Relaxed structures: F-43m BAs(110) on F-43m CdSe(110)

3 cells of BAs(110) on 2 of CdSe(110), with [1-1-2] along [001]; the film is strained by +4.4% and +4.4% in the plane and −1.0% along its normal. The learned potential PET-MAD placed the film on the substrate, for up to three pairs of terminations. DFT then relaxed up to 6 Å on each side of the interface, with the rest of the substrate held and the rest of the film rigid, and the same atoms of each slab alone.

The strained slab of F-43m BAs(110) alone (42 As and 42 B atoms), relaxed in r2SCAN+rVV10:
84
Lattice="0 6.1109 0 -8.6421 0 0 0 0 35.84" pbc="T T F"
As -5.248 1.7 6.988
As -2.368 3.738 6.988
As -8.13 5.775 6.988
B -3.239 1.916 7.494
B -0.358 3.952 7.494
B -6.12 5.989 7.494
As -2.324 0.621 8.714
B -0.204 0.679 8.721
As -8.085 2.658 8.715
B -5.965 2.716 8.721
As -5.205 4.695 8.715
B -3.085 4.753 8.721
As -5.242 1.692 10.389
B -3.095 1.712 10.393
As -2.362 3.729 10.389
B -0.215 3.749 10.393
As -8.124 5.766 10.389
B -5.976 5.787 10.393
As -2.36 0.672 12.062
B -0.209 0.684 12.062
As -8.122 2.709 12.062
B -5.971 2.721 12.062
As -5.241 4.746 12.062
B -3.09 4.758 12.062
As -5.241 1.69 13.735
B -3.09 1.702 13.735
As -2.36 3.727 13.735
B -0.209 3.739 13.735
As -8.122 5.764 13.735
B -5.971 5.776 13.735
As -2.36 0.672 15.409
B -0.209 0.684 15.409
As -8.122 2.709 15.409
B -5.971 2.721 15.409
As -5.241 4.746 15.409
B -3.09 4.758 15.409
As -5.241 1.69 17.082
B -3.09 1.702 17.082
As -2.36 3.727 17.082
B -0.209 3.739 17.082
As -8.122 5.764 17.082
B -5.971 5.776 17.082
As -2.36 0.672 18.756
B -0.209 0.684 18.756
As -8.122 2.709 18.756
B -5.971 2.721 18.756
As -5.241 4.746 18.756
B -3.09 4.758 18.756
As -5.241 1.69 20.429
B -3.09 1.702 20.429
As -2.36 3.727 20.429
B -0.209 3.739 20.429
As -8.122 5.764 20.429
B -5.971 5.776 20.429
As -2.36 0.672 22.103
B -0.209 0.684 22.103
As -8.122 2.709 22.103
B -5.971 2.721 22.103
As -5.241 4.746 22.103
B -3.09 4.758 22.103
As -5.241 1.69 23.776
B -3.09 1.702 23.776
As -2.36 3.727 23.776
B -0.209 3.739 23.776
As -8.122 5.764 23.776
B -5.971 5.776 23.776
As -2.368 0.676 25.447
B -0.217 0.69 25.447
As -8.13 2.713 25.447
B -5.979 2.727 25.447
As -5.249 4.75 25.447
B -3.098 4.764 25.447
As -5.21 1.637 27.132
B -3.092 1.699 27.128
As -2.329 3.674 27.132
B -0.211 3.736 27.128
As -8.091 5.711 27.132
B -5.972 5.773 27.128
B -0.358 0.883 28.365
B -6.12 2.92 28.365
B -3.239 4.957 28.365
As -2.368 0.671 28.849
As -8.129 2.708 28.849
As -5.248 4.745 28.849
